Relaxed crystal structures

La2Y3Ge4 (P21/c), relaxed in r2SCAN+rVV10:
{"group": "P2_1/c", "cell": {"a": 8.079, "b": 7.907, "c": 7.787, "beta": 111.97}, "sites": [["La", "4e", 0.3037, 0.1811, 0.4366], ["Y", "2a", 0, 0, 0], ["Y", "4e", 0.2624, 0.6607, 0.2697], ["Ge", "4e", 0.0032, 0.1278, 0.627], ["Ge", "4e", 0.4086, 0.5406, 0.6686]]}

YSnGe (Cmcm), relaxed in r2SCAN+rVV10:
{"group": "Cmcm", "cell": {"a": 4.232, "b": 16.591, "c": 4.024}, "sites": [["Y", "4c", 0, 0.0958, 0.25], ["Sn", "4c", 0, 0.7443, 0.25], ["Ge", "4c", 0, 0.4498, 0.25]]}

Y3Ru2Hg (P4/mmm), relaxed in r2SCAN+rVV10:
{"group": "P4/mmm", "cell": {"a": 3.428, "c": 10.841}, "sites": [["Y", "1a", 0, 0, 0], ["Y", "2g", 0, 0, 0.3058], ["Ru", "2h", 0.5, 0.5, 0.1593], ["Hg", "1d", 0.5, 0.5, 0.5]]}

Y3Ru2Hg (P-3m1), relaxed in r2SCAN+rVV10:
{"group": "P-3m1", "cell": {"a": 4.897, "c": 6.074}, "sites": [["Hg", "1a", 0, 0, 0], ["Y", "1b", 0, 0, 0.5], ["Y", "2d", "1/3", "2/3", 0.8116], ["Ru", "2d", "1/3", "2/3", 0.3319]]}

Y2AuSn (Amm2), relaxed in r2SCAN+rVV10:
{"group": "Amm2", "cell": {"a": 4.378, "b": 4.196, "c": 11.194}, "sites": [["Y", "2a", 0, 0, 0], ["Y", "2b", 0.5, 0, 0.281], ["Au", "2a", 0, 0, 0.7339], ["Sn", "2b", 0.5, 0, 0.5623]]}

Y2AuSn (Fm-3m), relaxed in r2SCAN+rVV10:
{"group": "Fm-3m", "cell": {"a": 7.329}, "sites": [["Y", "8c", 0.25, 0.25, 0.25], ["Au", "4a", 0, 0, 0], ["Sn", "4b", 0.5, 0.5, 0.5]]}

Y2AuIn (Fm-3m), relaxed in r2SCAN+rVV10:
{"group": "Fm-3m", "cell": {"a": 7.333}, "sites": [["Y", "8c", 0.25, 0.25, 0.25], ["Au", "4a", 0, 0, 0], ["In", "4b", 0.5, 0.5, 0.5]]}

Y3Pt2In3 (P-62m), relaxed in r2SCAN+rVV10:
{"group": "P-62m", "cell": {"a": 7.645, "c": 3.632}, "sites": [["Y", "3f", 0.4198, 0, 0], ["Pt", "2d", "1/3", "2/3", 0.5], ["In", "3g", 0.7682, 0, 0.5]]}
